Crystal record: Na4In4AsP3 (P1)

Na4In4AsP3 was modelled from NaInP (C2/m; itself a constructed crystal) by replacing 25% of the P by As in an ordered pattern.

Our DFT code relaxed the cell in HSE06, with our DFT code's soft PAW datasets, plane waves to 420 eV, Gaussian smearing of 0.02 eV, and energies, forces and stresses corrected to twice the k-points along each axis by r2SCAN's change. A copy was also relaxed with r2SCAN (our DFT code).

Computing times, on virtual CPUs of a shared AMD EPYC server
Method | k-points | One run
HSE06 (our DFT code) | 3×2×2 | 1.8 min on 1 CPU
r2SCAN (our DFT code) | 5×4×4 | 3 min on 1 CPU
r2SCAN+D3(BJ) (VASP) | 5×4×4 | not given
r2SCANh (VASP) | 3×2×2 | not given
One run is the wall time to compute the 12-atom cell from scratch, at fixed geometry with those k-points, plus any analysis of its bands, orbitals and charges, which differs between methods. Semilocal runs correct the energies, forces and stresses of HSE06 (our DFT code) for a coarse k-mesh, and a single run's time leaves them out.

The formation energy's elemental references include orthorhombic P. The HSE06 k-mesh is coarse, which can put its gap about 0.05 eV off.

Method | Band gap (eV) | Formation energy (eV/atom) | Volume per atom (Å³) | Bulk modulus (GPa)
HSE06 | 0.94 | −0.395 | 25.70 | 34
r2SCAN | 0.75 | −0.460 | 25.62 | 34

In HSE06 the gap is indirect. LDA in the program VASP disagrees on the band gap, giving 0.29 eV. Local-orbital LDA in the program SIESTA disagrees on the band gap, giving 0.30 eV. r2SCAN-L in the program VASP has no result, as it failed a test of convergence.

At 0 K, PBEsol in our DFT code finds no imaginary vibration at the zone centre.

data_Na4In4AsP3
_symmetry_space_group_name_H-M 'P1'
_symmetry_Int_Tables_number 1
_cell_length_a 5.561
_cell_length_b 8.078
_cell_length_c 8.38
_cell_angle_alpha 61.65
_cell_angle_beta 71.29
_cell_angle_gamma 72.13
loop_
_atom_site_label
_atom_site_fract_x
_atom_site_fract_y
_atom_site_fract_z
Na1 0.0164 0.8938 0.3373
Na2 0.5161 0.3872 0.3511
Na3 0.9871 0.1151 0.6513
Na4 0.4857 0.6089 0.6491
As1 0.8923 0.7162 0.7449
P1 0.3953 0.2125 0.7575
P2 0.1091 0.2875 0.2471
P3 0.6027 0.7849 0.2473
In1 0.5392 0.1567 0.0638
In2 0.035 0.6588 0.064
In3 0.4558 0.8426 0.9428
In4 0.9653 0.3359 0.9438